Relaxed point defects in BaLu2Te4 (Pnma)

Each is one defect in a periodic cell, named by the atoms that it adds and removes. Nearby atoms may have rearranged, and its site needn't be the most stable one. Unless it was free, the lattice is the bulk crystal's, which may come from another functional.

Lu in place of one Ba atom (Ba11Lu25Te48, charge +1), relaxed in r2SCAN+rVV10:
84
Lattice="0 -13.157 0 -13.5705 0 0 0 0 -15.9485" pbc="T T T"
Te -11.926 -9.954 -15.499
Te -11.825 -5.481 -15.487
Te -11.925 -1.013 -15.501
Lu -9.869 -12.06 -15.373
Te -8.007 -9.89 -14.748
Te -8.051 -5.477 -14.728
Te -8.006 -1.07 -14.743
Lu -1.052 -5.479 -14.409
Lu -1.173 -9.882 -14.347
Lu -1.171 -1.078 -14.346
Lu -5.994 -7.595 -14.154
Lu -5.943 -12.053 -14.13
Lu -5.993 -3.355 -14.148
Te -3.981 -5.479 -13.459
Te -4.052 -9.823 -13.443
Te -4.048 -1.132 -13.441
Ba -10.364 -7.781 -13.171
Ba -10.363 -3.184 -13.172
Te -0.446 -12.057 -12.505
Te -0.362 -7.683 -12.508
Te -0.363 -3.276 -12.506
Te -7.113 -12.058 -11.41
Te -7.155 -7.685 -11.414
Te -7.159 -3.281 -11.413
Ba -3.545 -12.061 -10.655
Ba -3.531 -7.673 -10.649
Ba -3.528 -3.29 -10.649
Te -10.8 -5.48 -10.49
Te -10.783 -9.874 -10.42
Te -10.78 -1.091 -10.418
Lu -12.725 -12.06 -9.798
Lu -12.749 -7.704 -9.707
Lu -12.749 -3.259 -9.705
Lu -7.893 -9.892 -9.523
Lu -7.908 -5.483 -9.514
Lu -7.891 -1.069 -9.524
Te -1.215 -9.87 -9.193
Te -1.201 -5.481 -9.18
Te -1.216 -1.089 -9.192
Te -5.081 -9.854 -8.399
Te -5.09 -5.482 -8.424
Te -5.079 -1.114 -8.398
Te -8.479 -12.06 -7.507
Te -8.484 -7.673 -7.527
Te -8.483 -3.29 -7.527
Te -12.358 -12.06 -6.79
Te -12.353 -7.667 -6.756
Te -12.356 -3.3 -6.754
Lu -5.67 -12.064 -6.461
Lu -5.69 -7.656 -6.439
Lu -5.689 -3.309 -6.437
Lu -0.799 -9.869 -6.272
Lu -0.8 -1.092 -6.272
Lu -0.798 -5.483 -6.242
Te -2.77 -12.058 -5.471
Te -2.779 -7.673 -5.477
Te -2.775 -3.289 -5.478
Ba -10.041 -9.857 -5.305
Ba -10.003 -5.484 -5.273
Ba -10.039 -1.108 -5.305
Te -6.432 -9.881 -4.545
Te -6.4 -5.482 -4.498
Te -6.44 -1.087 -4.543
Te -13.201 -9.825 -3.466
Te -13.205 -1.146 -3.466
Te -13.182 -5.485 -3.434
Ba -3.237 -9.855 -2.731
Ba -3.188 -5.48 -2.709
Ba -3.236 -1.105 -2.733
Te -9.542 -7.696 -2.481
Te -9.542 -3.275 -2.481
Te -9.575 -12.062 -2.351
Lu -7.465 -9.792 -1.791
Lu -7.469 -1.183 -1.787
Lu -7.571 -5.488 -1.732
Lu -12.727 -12.063 -1.647
Lu -12.45 -7.648 -1.539
Lu -12.452 -3.317 -1.541
Te -5.573 -12.064 -1.183
Te -5.521 -7.652 -1.148
Te -5.524 -3.318 -1.148
Te -1.809 -12.059 -0.42
Te -1.666 -7.693 -0.431
Te -1.665 -3.27 -0.433
